Relaxed structures from a DFT study of Si(NMe2)4 adsorbed on α-cristobalite SiO2(101) with 4.9 single silanols per nm²

They can include metastable forms and reference structures, such as a clean host or a free molecule. Learned potentials proposed many of the starting structures, and made any amorphous part.

A slab (C8H40N4O64Si33), relaxed in r2SCAN+rVV10 with the first 40 atoms held:
149
Lattice="12.8567 0 0 -2.0524 12.6918 0 0 0 29" pbc="T T F"
H 7.08 2.814 5
H 3.353 5.987 5
H -0.375 9.16 5
H 8.755 12.333 5
H 1.73 0.184 5.474
H 10.859 3.357 5.474
H 7.132 6.53 5.474
H 3.405 9.703 5.474
O 5.86 1.102 6.332
O 2.133 4.275 6.332
O 11.262 7.448 6.332
O 7.535 10.621 6.332
Si 6.589 2.542 6.355
Si 2.862 5.715 6.355
Si -0.866 8.888 6.355
Si 8.264 12.061 6.355
Si 2.254 0.294 6.843
O 9.267 0.518 6.773
Si 11.383 3.467 6.843
O 5.539 3.691 6.773
Si 7.656 6.64 6.843
O 1.812 6.864 6.773
Si 3.929 9.813 6.843
O 10.941 10.037 6.773
O 0 2.816 6.898
O 9.129 5.989 6.898
O 5.402 9.162 6.898
O 1.675 12.335 6.898
Si 5.232 0.017 7.345
O 2.383 1.84 7.29
Si 1.505 3.19 7.345
O 11.512 5.013 7.29
Si 10.634 6.363 7.345
O 7.785 8.186 7.29
Si 6.907 9.536 7.345
O 4.058 11.358 7.29
O 7.806 2.577 7.414
O 4.078 5.75 7.414
O 0.351 8.923 7.414
O 9.48 12.096 7.414
Si 1.646 8.064 7.849
Si 10.781 11.24 7.849
Si 9.104 1.718 7.857
O 10.408 2.672 7.864
Si 5.377 4.895 7.86
O 6.684 5.844 7.863
O 2.953 9.014 7.866
O -0.774 12.195 7.863
O 5.274 0.657 8.823
O 1.534 3.828 8.825
O 10.659 6.993 8.828
O 6.946 10.137 8.84
O 1.393 7.491 9.336
O 10.592 10.675 9.349
O 8.908 1.156 9.361
O 5.176 4.373 9.379
O 0.049 2.163 10.213
O 9.202 5.322 10.241
O 1.764 11.651 10.192
Si 4.599 0.378 10.255
Si 0.853 3.569 10.257
Si 9.986 6.742 10.267
O 5.477 8.472 10.264
Si 6.283 9.877 10.286
O 3.567 1.574 10.588
O -0.158 4.778 10.6
O 8.974 7.951 10.601
O 5.267 11.1 10.585
Si 9.362 1.348 10.906
Si 5.622 4.55 10.929
Si 1.902 7.678 10.859
Si 11.063 10.891 10.883
O 3.365 7.032 11.016
O 10.844 0.759 11.149
O -0.321 10.281 11.126
O 7.104 3.957 11.155
O 2.04 9.242 11.249
O 9.455 2.91 11.31
Si 1.231 10.635 11.345
O -1.678 12.457 11.267
O 5.745 0.373 11.395
Si 12.392 1.138 11.368
O 2.006 3.556 11.392
Si 8.654 4.309 11.388
O 5.697 6.09 11.419
O 11.141 6.748 11.399
Si 4.869 7.487 11.409
O 7.429 9.888 11.428
Si 3.328 2.687 11.739
Si 5.02 12.199 11.746
O 8.322 0.534 11.842
O 4.59 3.691 11.838
Si -0.392 5.893 11.752
O 0.868 6.904 11.837
Si 8.783 9.065 11.771
O 10.01 10.117 11.822
O -0.231 1.852 12.819
O 8.869 5.023 12.843
O 4.953 8.303 12.794
O 1.466 11.358 12.793
O 2.99 1.935 13.147
H 2.368 11.3 13.141
O 4.699 11.423 13.143
H 3.279 1.017 13.225
H 0.672 1.798 13.161
H 9.775 5.025 13.179
O -0.701 5.155 13.172
H 8.607 7.379 13.216
O 8.675 8.34 13.214
H 4.934 10.482 13.16
H -0.429 4.233 13.252
H 3.975 5.812 13.739
H 5.01 7.89 13.728
H 2.223 8.912 13.776
H 2.3 5.283 13.906
H 6.739 6.364 14.092
H 3.625 4.211 14.395
C 3.293 5.255 14.38
H 1.663 7.394 14.49
C 1.854 8.446 14.698
H 6.863 8.904 14.725
H 0.897 8.92 14.948
C 6.316 6.364 15.102
H 5.798 5.418 15.252
N 5.394 7.493 15.275
H 3.289 10.626 15.435
C 6.131 8.743 15.519
H 5.442 9.587 15.532
N 3.27 5.801 15.722
H 7.151 6.416 15.81
N 2.795 8.59 15.794
H 1.284 5.231 16.206
Si 3.888 7.33 16.179
C 2.928 9.963 16.236
H 6.663 8.717 16.478
H 2.537 4.044 16.614
C 2.316 5.118 16.573
H 1.959 10.356 16.572
H 3.629 10.032 17.068
H 2.361 5.511 17.589
H 6.088 6.589 17.727
N 4.19 7.476 17.857
H 2.309 8.269 18.326
C 5.354 6.88 18.478
C 3.197 7.887 18.828
H 5.095 5.982 19.057
H 5.837 7.587 19.165
H 2.892 7.05 19.474
H 3.59 8.675 19.484

A slab (C8H40N4O64Si33), relaxed in r2SCAN+rVV10 with the first 40 atoms held:
149
Lattice="12.8567 0 0 -2.0524 12.6918 0 0 0 29" pbc="T T F"
H 7.08 2.814 5
H 3.353 5.987 5
H -0.375 9.16 5
H 8.755 12.333 5
H 1.73 0.184 5.474
H 10.859 3.357 5.474
H 7.132 6.53 5.474
H 3.405 9.703 5.474
O 5.86 1.102 6.332
O 2.133 4.275 6.332
O 11.262 7.448 6.332
O 7.535 10.621 6.332
Si 6.589 2.542 6.355
Si 2.862 5.715 6.355
Si -0.866 8.888 6.355
Si 8.264 12.061 6.355
Si 2.254 0.294 6.843
O 9.267 0.518 6.773
Si 11.383 3.467 6.843
O 5.539 3.691 6.773
Si 7.656 6.64 6.843
O 1.812 6.864 6.773
Si 3.929 9.813 6.843
O 10.941 10.037 6.773
O 0 2.816 6.898
O 9.129 5.989 6.898
O 5.402 9.162 6.898
O 1.675 12.335 6.898
Si 5.232 0.017 7.345
O 2.383 1.84 7.29
Si 1.505 3.19 7.345
O 11.512 5.013 7.29
Si 10.634 6.363 7.345
O 7.785 8.186 7.29
Si 6.907 9.536 7.345
O 4.058 11.358 7.29
O 7.806 2.577 7.414
O 4.078 5.75 7.414
O 0.351 8.923 7.414
O 9.48 12.096 7.414
Si 10.775 11.238 7.844
Si 9.108 1.72 7.852
O 10.408 2.677 7.862
Si 5.377 4.89 7.855
O 6.68 5.846 7.864
Si 1.649 8.067 7.857
O 2.955 9.017 7.864
O -0.775 12.188 7.867
O 5.278 0.633 8.833
O 1.533 3.829 8.826
O 10.668 7.007 8.822
O 6.915 10.164 8.832
O 10.522 10.651 9.325
O 8.94 1.154 9.354
O 5.184 4.311 9.353
O 1.446 7.527 9.369
O 0.102 2.142 10.236
O 9.191 5.34 10.207
Si 4.617 0.376 10.278
Si 0.877 3.564 10.271
Si 9.986 6.75 10.253
O 5.473 8.514 10.281
Si 6.261 9.932 10.286
O 1.772 11.657 10.255
O 3.593 1.591 10.579
O -0.148 4.762 10.621
O 8.968 7.953 10.591
O 5.259 11.15 10.63
Si 11.045 10.837 10.839
Si 9.414 1.379 10.887
Si 5.652 4.514 10.892
Si 1.911 7.716 10.912
O -0.343 10.193 10.988
O 7.135 3.922 11.131
O 3.381 7.096 11.131
O 10.882 0.762 11.151
O -1.668 12.397 11.234
O 9.532 2.948 11.258
O 5.748 6.079 11.272
O 5.758 0.393 11.421
Si 12.438 1.1 11.371
O 2.037 3.569 11.399
Si 8.678 4.312 11.358
O 11.139 6.75 11.389
Si 4.927 7.464 11.395
O 2.007 9.266 11.363
O 7.435 9.935 11.399
Si 1.163 10.652 11.375
Si 3.358 2.693 11.741
O 8.356 0.62 11.833
O 4.618 3.704 11.841
Si -0.394 5.895 11.752
O 0.867 6.9 11.847
Si 8.749 9.066 11.75
O 10.023 10.063 11.829
Si 5.066 12.277 11.788
O -0.155 1.758 12.841
O 8.899 5.028 12.811
O 1.262 11.427 12.788
O 5.088 8.11 12.876
H 0.77 1.752 13.129
O 3.018 1.917 13.136
H 3.302 0.991 13.184
H 9.8 4.981 13.158
O -0.746 5.187 13.179
H 8.673 7.39 13.228
H 5.985 8.283 13.187
O 8.458 8.329 13.172
H -0.375 4.313 13.341
H -0.584 9.082 13.342
O 4.985 11.609 13.258
H 4.359 10.89 13.383
H 0.815 11.028 13.622
H -1.575 11.378 13.723
H 2.434 9.562 14.094
C -0.465 9.104 14.431
H 0.289 8.373 14.715
C -1.186 11.393 14.742
H 4.967 0.42 14.808
H 2.873 8.019 14.831
H 11.429 8.8 14.86
N -0.071 10.447 14.874
C 2.874 9.106 14.981
H 3.93 9.409 15.036
H -0.847 12.406 14.959
H 10.844 11.149 15.42
H 3.499 11.643 15.597
H 2.799 1.454 15.787
C 2.941 12.563 15.759
N 2.15 9.477 16.18
Si 0.954 10.696 16.29
N 1.616 12.274 16.273
H 5.559 0.483 16.474
C 2.943 0.782 16.644
H -1.325 9.191 16.932
H 1.965 0.528 17.053
H 2.859 7.858 17.319
H 3.492 1.348 17.409
C 2.774 8.95 17.378
H 3.787 9.352 17.525
N 0.019 10.598 17.721
C -1.044 9.628 17.888
H 2.179 9.195 18.258
H 10.92 10.097 18.32
H -0.746 8.807 18.557
H 1.252 11.882 18.824
C 0.406 11.213 18.974
H -0.423 11.793 19.401
H 0.695 10.459 19.721

A slab (C8H40N4O64Si33), relaxed in r2SCAN+rVV10 with the first 40 atoms held:
149
Lattice="12.8567 0 0 -2.0524 12.6918 0 0 0 29" pbc="T T F"
H 7.08 2.814 5
H 3.353 5.987 5
H -0.375 9.16 5
H 8.755 12.333 5
H 1.73 0.184 5.474
H 10.859 3.357 5.474
H 7.132 6.53 5.474
H 3.405 9.703 5.474
O 5.86 1.102 6.332
O 2.133 4.275 6.332
O 11.262 7.448 6.332
O 7.535 10.621 6.332
Si 6.589 2.542 6.355
Si 2.862 5.715 6.355
Si -0.866 8.888 6.355
Si 8.264 12.061 6.355
Si 2.254 0.294 6.843
O 9.267 0.518 6.773
Si 11.383 3.467 6.843
O 5.539 3.691 6.773
Si 7.656 6.64 6.843
O 1.812 6.864 6.773
Si 3.929 9.813 6.843
O 10.941 10.037 6.773
O 0 2.816 6.898
O 9.129 5.989 6.898
O 5.402 9.162 6.898
O 1.675 12.335 6.898
Si 5.232 0.017 7.345
O 2.383 1.84 7.29
Si 1.505 3.19 7.345
O 11.512 5.013 7.29
Si 10.634 6.363 7.345
O 7.785 8.186 7.29
Si 6.907 9.536 7.345
O 4.058 11.358 7.29
O 7.806 2.577 7.414
O 4.078 5.75 7.414
O 0.351 8.923 7.414
O 9.48 12.096 7.414
Si 5.375 4.89 7.847
Si 9.105 1.718 7.853
O 10.407 2.675 7.863
O 6.679 5.846 7.866
Si 1.65 8.065 7.851
O 2.954 9.018 7.864
Si 10.781 11.239 7.854
O -0.774 12.194 7.863
O 5.266 0.669 8.818
O 1.537 3.837 8.821
O 10.633 6.991 8.834
O 6.926 10.17 8.826
O 5.162 4.285 9.329
O 8.922 1.141 9.352
O 1.444 7.501 9.351
O 10.605 10.676 9.359
O 0.063 2.183 10.22
O 1.796 11.661 10.214
Si 4.599 0.404 10.255
Si 0.861 3.592 10.258
O 9.189 5.38 10.324
Si 9.992 6.786 10.301
O 5.504 8.527 10.306
Si 6.284 9.944 10.285
O 3.552 1.586 10.594
O -0.146 4.803 10.598
O 9.003 8.016 10.644
O 5.263 11.155 10.607
Si 9.399 1.367 10.885
Si 5.654 4.489 10.855
Si 1.952 7.69 10.877
Si -1.76 10.901 10.888
O 10.87 0.753 11.137
O 7.121 3.862 11.075
O 3.422 7.06 11.069
O -0.287 10.289 11.127
O 9.518 2.934 11.245
O 5.773 6.051 11.229
O 2.078 9.251 11.28
O -1.643 12.471 11.253
O 5.752 0.443 11.389
Si 12.414 1.145 11.364
O 2.019 3.588 11.391
Si 8.645 4.287 11.395
O 11.181 6.791 11.4
Si 4.965 7.445 11.387
O 7.457 9.995 11.393
Si 1.263 10.642 11.364
Si 3.335 2.714 11.737
Si 5.028 12.282 11.746
O 8.347 0.589 11.839
O 4.609 3.706 11.819
Si -0.363 5.917 11.757
O 0.915 6.909 11.845
Si 8.784 9.149 11.79
O 10.059 10.137 11.859
O -0.22 1.847 12.822
O 1.497 11.357 12.814
O 8.721 4.88 12.902
O 5.222 8.074 12.853
H 2.411 11.329 13.136
H 0.685 1.809 13.163
O 3.001 1.993 13.162
H -0.457 4.245 13.239
O -0.654 5.187 13.18
H 9.58 5.168 13.23
O 4.665 11.574 13.169
H 3.324 1.092 13.278
H 3.362 5.708 13.322
O 8.574 8.495 13.258
H 7.699 8.111 13.395
H 5.14 10.769 13.404
H 5.818 5.234 13.739
H 4.95 7.513 13.665
H 3.185 8.76 14.087
C 3.339 5.808 14.412
H 2.456 6.384 14.686
H 3.242 4.796 14.825
C 5.726 5.595 14.765
H 1.557 8.818 14.782
N 4.556 6.475 14.889
H 6.561 9.916 14.857
H 6.639 6.137 15.008
C 2.611 9.066 14.962
H 2.673 10.162 15.04
H 5.651 4.722 15.425
H 4.951 10.193 15.576
C 5.966 9.851 15.781
H 7.98 8.06 15.897
N 3.103 8.43 16.169
Si 4.546 7.52 16.307
N 5.949 8.507 16.319
H 6.413 10.553 16.497
C 7.266 8.057 16.731
H 3.566 4.971 16.917
H 7.214 7.048 17.139
H 1.327 8.732 17.254
C 2.407 8.898 17.352
H 7.676 8.717 17.509
H 2.562 9.974 17.52
N 4.619 6.589 17.741
C 3.902 5.339 17.885
H 2.752 8.362 18.235
H 4.543 4.571 18.335
H 3.016 5.448 18.528
H 5.569 8.073 18.873
C 5.099 7.1 19.008
H 5.837 6.419 19.453
H 4.281 7.214 19.734

A slab (C8H40N4O64Si33), relaxed in r2SCAN+rVV10 with the first 40 atoms held:
149
Lattice="12.8567 0 0 -2.0524 12.6918 0 0 0 29" pbc="T T F"
H 7.08 2.814 5
H 3.353 5.987 5
H -0.375 9.16 5
H 8.755 12.333 5
H 1.73 0.184 5.474
H 10.859 3.357 5.474
H 7.132 6.53 5.474
H 3.405 9.703 5.474
O 5.86 1.102 6.332
O 2.133 4.275 6.332
O 11.262 7.448 6.332
O 7.535 10.621 6.332
Si 6.589 2.542 6.355
Si 2.862 5.715 6.355
Si -0.866 8.888 6.355
Si 8.264 12.061 6.355
Si 2.254 0.294 6.843
O 9.267 0.518 6.773
Si 11.383 3.467 6.843
O 5.539 3.691 6.773
Si 7.656 6.64 6.843
O 1.812 6.864 6.773
Si 3.929 9.813 6.843
O 10.941 10.037 6.773
O 0 2.816 6.898
O 9.129 5.989 6.898
O 5.402 9.162 6.898
O 1.675 12.335 6.898
Si 5.232 0.017 7.345
O 2.383 1.84 7.29
Si 1.505 3.19 7.345
O 11.512 5.013 7.29
Si 10.634 6.363 7.345
O 7.785 8.186 7.29
Si 6.907 9.536 7.345
O 4.058 11.358 7.29
O 7.806 2.577 7.414
O 4.078 5.75 7.414
O 0.351 8.923 7.414
O 9.48 12.096 7.414
Si 1.648 8.063 7.848
Si 9.107 1.72 7.854
O 10.408 2.675 7.863
Si 5.378 4.892 7.853
O 6.68 5.848 7.863
O 2.952 9.018 7.866
Si 10.779 11.238 7.852
O -0.774 12.192 7.864
O 5.251 0.652 8.825
O 1.537 3.843 8.818
O 10.668 7.011 8.82
O 6.908 10.163 8.835
O 1.43 7.463 9.331
O 8.932 1.158 9.36
O 5.193 4.315 9.351
O 10.578 10.673 9.352
O 0.123 2.143 10.216
O 9.199 5.354 10.221
Si 4.61 0.424 10.283
Si 0.872 3.578 10.256
Si 9.993 6.765 10.259
O 5.466 8.55 10.324
Si 6.268 9.957 10.302
O 1.78 11.697 10.302
O 3.587 1.634 10.606
O -0.174 4.76 10.598
O 8.985 7.975 10.599
O 5.279 11.186 10.645
Si 9.424 1.381 10.889
Si 5.673 4.538 10.884
Si 1.928 7.662 10.856
Si 11.085 10.863 10.879
O 10.897 0.77 11.129
O 7.146 3.926 11.131
O 3.395 7.033 11.065
O -0.301 10.234 11.076
O 5.791 6.105 11.248
O 2.048 9.223 11.236
O 9.54 2.951 11.258
O -1.646 12.425 11.279
O 5.785 0.477 11.389
Si 12.448 1.123 11.366
O 2.029 3.62 11.386
Si 8.689 4.317 11.364
O 11.153 6.765 11.39
Si 4.917 7.458 11.393
O 7.455 9.959 11.403
Si 1.243 10.619 11.388
Si 3.354 2.762 11.744
Si -0.39 5.889 11.74
O 4.624 3.757 11.839
O 0.886 6.879 11.822
Si 8.771 9.088 11.759
O 10.046 10.084 11.845
Si 5.057 12.321 11.788
O 8.387 0.614 11.859
O -0.174 1.833 12.818
O 8.905 5.023 12.822
O 1.508 11.258 12.849
O 4.985 8.05 12.9
H 0.741 1.807 13.136
O 2.987 2.054 13.167
H 9.808 4.986 13.166
O -0.727 5.172 13.165
H 8.662 7.41 13.232
H 5.836 8.36 13.228
O 8.493 8.358 13.184
H -0.401 4.272 13.286
O 4.836 11.668 13.255
H 3.463 1.249 13.401
H -0.307 8.877 13.37
H 3.949 11.313 13.393
H 2.172 8.448 13.746
H 1.256 10.7 13.669
H -0.526 11.92 14.11
C -0.309 8.981 14.46
H -1.197 9.542 14.749
H 4.92 0.466 14.832
C 2.086 8.809 14.772
H 10.719 11.969 14.843
H -0.382 7.97 14.878
N 0.905 9.671 14.912
H 2.994 9.367 15.002
C -1.082 12.23 14.995
H 1.022 0.636 15.056
H 2.036 7.937 15.435
H 3.306 0.707 15.555
C 4.328 0.389 15.757
H 4.33 11.336 15.869
N -0.556 11.616 16.198
Si 0.905 10.729 16.318
N 2.291 11.739 16.298
H 4.761 1.104 16.47
C 3.62 11.32 16.706
H 0.001 8.159 16.965
H 3.592 10.311 17.117
H 10.546 11.913 17.317
C -1.231 12.09 17.39
H 0.969 0.477 17.544
H 4.018 11.99 17.48
N 1.02 9.813 17.758
C 0.338 8.547 17.925
H -0.863 11.566 18.272
H 1.004 7.8 18.375
H -0.543 8.639 18.577
H 1.949 11.332 18.862
C 1.505 10.349 19.013
H 2.266 9.691 19.455
H 0.695 10.449 19.75
